Relaxed crystal structures

GdNbO4 (I41/amd), relaxed in r2SCAN:
{"group": "I4_1/amd", "origin": 2, "cell": {"a": 7.337, "c": 6.701}, "sites": [["Gd", "4a", 0, 0.75, 0.125], ["Nb", "4b", 0, 0.25, 0.375], ["O", "16h", 0, 0.4397, 0.1945]]}

PbGd8O13 (R-3m), relaxed in r2SCAN:
{"group": "R-3m", "cell": {"a": 3.723, "c": 79.975}, "sites": [["Pb", "3a", 0, 0, 0], ["Gd", "6c", 0, 0, 0.7039], ["Gd", "6c", 0, 0, 0.0744], ["Gd", "6c", 0, 0, 0.7778], ["Gd", "6c", 0, 0, 0.1483], ["O", "6c", 0, 0, 0.3526], ["O", "6c", 0, 0, 0.0451], ["O", "6c", 0, 0, 0.7332], ["O", "6c", 0, 0, 0.4261], ["O", "6c", 0, 0, 0.119], ["O", "6c", 0, 0, 0.8071], ["O", "3b", 0, 0, 0.5]]}

PbGd8O13 (P21/m), relaxed in r2SCAN:
{"group": "P2_1/m", "cell": {"a": 6.625, "b": 3.647, "c": 26.768, "beta": 92.3}, "sites": [["Pb", "2e", 0.2618, 0.25, 0.005], ["Gd", "2e", 0.9963, 0.25, 0.114], ["Gd", "2e", 0.4749, 0.75, 0.1128], ["Gd", "2e", 0.33, 0.25, 0.2257], ["Gd", "2e", 0.8313, 0.75, 0.2238], ["Gd", "2e", 0.0432, 0.25, 0.3343], ["Gd", "2e", 0.5491, 0.75, 0.3344], ["Gd", "2e", 0.3932, 0.25, 0.4449], ["Gd", "2e", 0.8917, 0.75, 0.4454], ["O", "2e", 0.5531, 0.25, 0.0514], ["O", "2e", 0.1588, 0.75, 0.0649], ["O", "2e", 0.316, 0.25, 0.1407], ["O", "2e", 0.8115, 0.75, 0.1324], ["O", "2e", 0.9988, 0.25, 0.1996], ["O", "2e", 0.5033, 0.75, 0.2033], ["O", "2e", 0.6977, 0.25, 0.2804], ["O", "2e", 0.1782, 0.75, 0.2785], ["O", "2e", 0.3752, 0.25, 0.3564], ["O", "2e", 0.8756, 0.75, 0.3587], ["O", "2e", 0.0638, 0.25, 0.4225], ["O", "2e", 0.5624, 0.75, 0.4214], ["O", "2e", 0.7462, 0.25, 0.4996]]}

PbGd8O13 (C2/m), relaxed in r2SCAN:
{"group": "C2/m", "cell": {"a": 20.408, "b": 3.563, "c": 26.956, "beta": 90.85}, "sites": [["Pb", "2a", 0, 0, 0], ["Pb", "4i", 0.3309, 0, -0.0001], ["Gd", "4i", 0.2376, 0, 0.1115], ["Gd", "4i", 0.5742, 0, 0.1104], ["Gd", "4i", 0.9178, 0, 0.1135], ["Gd", "4i", 0.9242, 0, 0.3323], ["Gd", "4i", 0.6932, 0, 0.2247], ["Gd", "4i", 0.2641, 0, 0.3337], ["Gd", "4i", 0.3542, 0, 0.2212], ["Gd", "4i", 0.6075, 0, 0.3278], ["Gd", "4i", 0.0139, 0, 0.2325], ["Gd", "4i", 0.3846, 0, 0.4459], ["Gd", "4i", 0.0452, 0, 0.4443], ["Gd", "4i", 0.7027, 0, 0.4518], ["O", "4i", 0.1175, 0, 0.0556], ["O", "4i", 0.4725, 0, 0.0655], ["O", "4i", 0.7561, 0, 0.0502], ["O", "4i", 0.3492, 0, 0.1234], ["O", "4i", 0.6769, 0, 0.139], ["O", "4i", 0.0255, 0, 0.145], ["O", "4i", 0.8082, 0, 0.2772], ["O", "4i", 0.1718, 0, 0.2852], ["O", "4i", 0.4454, 0, 0.2737], ["O", "4i", 0.0382, 0, 0.3257], ["O", "4i", 0.5813, 0, 0.2315], ["O", "4i", 0.3664, 0, 0.3627], ["O", "4i", 0.2488, 0, 0.1954], ["O", "4i", 0.7145, 0, 0.3672], ["O", "4i", 0.9108, 0, 0.1944], ["O", "4i", 0.1363, 0, 0.4942], ["O", "4i", 0.2712, 0, 0.4533], ["O", "4i", 0.9422, 0, 0.4158], ["O", "4i", 0.5955, 0, 0.4117], ["O", "2d", 0.5, 0, 0.5]]}

Gd16Bi2O27 (C2/m), relaxed in r2SCAN:
{"group": "C2/m", "cell": {"a": 14.021, "b": 3.596, "c": 26.446, "beta": 100.53}, "sites": [["Bi", "4i", 0.1323, 0, 0.0048], ["Gd", "4i", 0.527, 0, 0.1063], ["Gd", "4i", 0.8043, 0, 0.1224], ["Gd", "4i", 0.186, 0, 0.2144], ["Gd", "4i", 0.4623, 0, 0.2309], ["Gd", "4i", 0.1325, 0, 0.3306], ["Gd", "4i", 0.8618, 0, 0.3382], ["Gd", "4i", 0.5325, 0, 0.4375], ["Gd", "4i", 0.8098, 0, 0.4547], ["O", "4i", 0.6658, 0, 0.056], ["O", "4i", 0.0146, 0, 0.05], ["O", "4i", 0.3592, 0, 0.076], ["O", "4i", 0.6683, 0, 0.1612], ["O", "4i", -0.0056, 0, 0.1657], ["O", "4i", 0.3198, 0, 0.1784], ["O", "4i", 0.6241, 0, 0.2638], ["O", "4i", 0.9677, 0, 0.2816], ["O", "4i", 0.2926, 0, 0.2934], ["O", "4i", 0.7021, 0, 0.376], ["O", "4i", 0.0255, 0, 0.386], ["O", "4i", 0.37, 0, 0.406], ["O", "4i", 0.6751, 0, 0.4907], ["O", "2c", 0, 0, 0.5]]}

Gd9BiO15 (P-1), relaxed in r2SCAN:
{"group": "P-1", "cell": {"a": 6.594, "b": 6.417, "c": 20.77, "alpha": 87.93, "beta": 94, "gamma": 121.03}, "sites": [["Bi", "2i", 0.3327, 0.6551, 0.0113], ["Gd", "2i", 0.7286, -0.0015, 0.1402], ["Gd", "2i", 0.0839, 0.6672, 0.1473], ["Gd", "2i", 0.3915, 0.3328, 0.1425], ["Gd", "2i", 0.0907, -0.0018, 0.2861], ["Gd", "2i", 0.4373, 0.6674, 0.2893], ["Gd", "2i", 0.7577, 0.3317, 0.2856], ["Gd", "2i", 0.8199, 0.0029, 0.4286], ["Gd", "2i", 0.1556, 0.6659, 0.4287], ["Gd", "2i", 0.4831, 0.3317, 0.4282], ["O", "2i", 0.6148, 0.6502, 0.066], ["O", "2i", 0.3833, 0.9474, 0.0749], ["O", "2i", 0.0871, 0.3843, 0.0771], ["O", "2i", 0.0603, -0.0083, 0.17], ["O", "2i", 0.4125, 0.6673, 0.1802], ["O", "2i", 0.7325, 0.3376, 0.1693], ["O", "2i", 0.7662, 0.0084, 0.2555], ["O", "2i", 0.0968, 0.6654, 0.2591], ["O", "2i", 0.4232, 0.3248, 0.2562], ["O", "2i", 0.4651, 0.0017, 0.3586], ["O", "2i", 0.7813, 0.6672, 0.3555], ["O", "2i", 0.1295, 0.3304, 0.3593], ["O", "2i", 0.1511, -0.0048, 0.4583], ["O", "2i", 0.4884, 0.6677, 0.459], ["O", "2i", 0.82, 0.3364, 0.4582]]}

PbGd8O13 (P21/m), relaxed in r2SCAN:
{"group": "P2_1/m", "cell": {"a": 6.583, "b": 3.719, "c": 26.974, "beta": 91.96}, "sites": [["Pb", "2e", 0.239, 0.25, 0.0036], ["Gd", "2e", 0.5314, 0.25, 0.119], ["Gd", "2e", -0.0038, 0.75, 0.1209], ["Gd", "2e", 0.8575, 0.25, 0.2321], ["Gd", "2e", 0.3599, 0.75, 0.2275], ["Gd", "2e", 0.5515, 0.25, 0.3371], ["Gd", "2e", 0.0606, 0.75, 0.337], ["Gd", "2e", 0.9032, 0.25, 0.4457], ["Gd", "2e", 0.401, 0.75, 0.4467], ["O", "2e", 0.0643, 0.75, 0.0365], ["O", "2e", 0.6711, 0.75, 0.0783], ["O", "2e", 0.8595, 0.25, 0.1457], ["O", "2e", 0.3311, 0.75, 0.1388], ["O", "2e", 0.529, 0.25, 0.2038], ["O", "2e", 0.024, 0.75, 0.2113], ["O", "2e", 0.2208, 0.25, 0.2842], ["O", "2e", 0.693, 0.75, 0.2826], ["O", "2e", 0.5704, 0.25, 0.4243], ["O", "2e", 0.0679, 0.75, 0.4228], ["O", "2e", 0.8893, 0.25, 0.3578], ["O", "2e", 0.3883, 0.75, 0.3614], ["O", "2e", 0.2456, 0.25, 0.4994]]}

Pb2Gd22O35 (P2/m), relaxed in r2SCAN:
{"group": "P2/m", "cell": {"a": 28.657, "b": 3.543, "c": 8.79, "beta": 99.27}, "sites": [["Pb", "2n", 0.0111, 0.5, 0.8087], ["Gd", "2m", 0.072, 0, 0.5022], ["Gd", "2m", 0.4336, 0, 0.5154], ["Gd", "2m", 0.105, 0, 0.1596], ["Gd", "2m", 0.4059, 0, 0.8667], ["Gd", "2m", 0.238, 0, 0.2], ["Gd", "2m", 0.2692, 0, 0.8278], ["Gd", "2n", 0.3202, 0.5, 0.4979], ["Gd", "2n", 0.1877, 0.5, 0.5295], ["Gd", "2n", 0.3475, 0.5, 0.1453], ["Gd", "2n", 0.156, 0.5, 0.8743], ["Gd", "2n", 0.4838, 0.5, 0.1872], ["O", "2m", 0.3168, 0, 0.2927], ["O", "2m", 0.1895, 0, 0.7316], ["O", "2m", 0.168, 0, 0.0422], ["O", "2m", 0.3398, 0, 0.9779], ["O", "2m", 0.1536, 0, 0.3908], ["O", "2m", 0.3548, 0, 0.631], ["O", "2m", 0.486, 0, 0.3444], ["O", "2m", 0.0137, 0, 0.6525], ["O", "2n", 0.0694, 0.5, 0.3092], ["O", "2n", 0.4369, 0.5, 0.7205], ["O", "2n", 0.4137, 0.5, 0.0338], ["O", "2n", 0.0924, 0.5, 0.9979], ["O", "2n", 0.3987, 0.5, 0.3819], ["O", "2n", 0.1075, 0.5, 0.6369], ["O", "2n", 0.2398, 0.5, 0.3575], ["O", "2n", 0.2672, 0.5, 0.6694], ["O", "2n", 0.2554, 0.5, 0.016], ["O", "1d", 0.5, 0, 0]]}

TlGd9O14 (R3m), relaxed in r2SCAN:
{"group": "R3m", "cell": {"a": 3.701, "c": 91.371}, "sites": [["Tl", "3a", 0, 0, 0.0061], ["Gd", "3a", 0, 0, 0.3715], ["Gd", "3a", 0, 0, 0.4366], ["Gd", "3a", 0, 0, 0.5017], ["Gd", "3a", 0, 0, 0.5668], ["Gd", "3a", 0, 0, 0.632], ["Gd", "3a", 0, 0, 0.071], ["Gd", "3a", 0, 0, 0.1361], ["Gd", "3a", 0, 0, 0.2012], ["Gd", "3a", 0, 0, 0.2663], ["O", "3a", 0, 0, 0.6895], ["O", "3a", 0, 0, 0.7542], ["O", "3a", 0, 0, 0.8193], ["O", "3a", 0, 0, 0.8844], ["O", "3a", 0, 0, 0.9494], ["O", "3a", 0, 0, 0.0455], ["O", "3a", 0, 0, 0.1106], ["O", "3a", 0, 0, 0.1757], ["O", "3a", 0, 0, 0.2407], ["O", "3a", 0, 0, 0.3062], ["O", "3a", 0, 0, 0.3976], ["O", "3a", 0, 0, 0.4627], ["O", "3a", 0, 0, 0.5278], ["O", "3a", 0, 0, 0.5929]]}
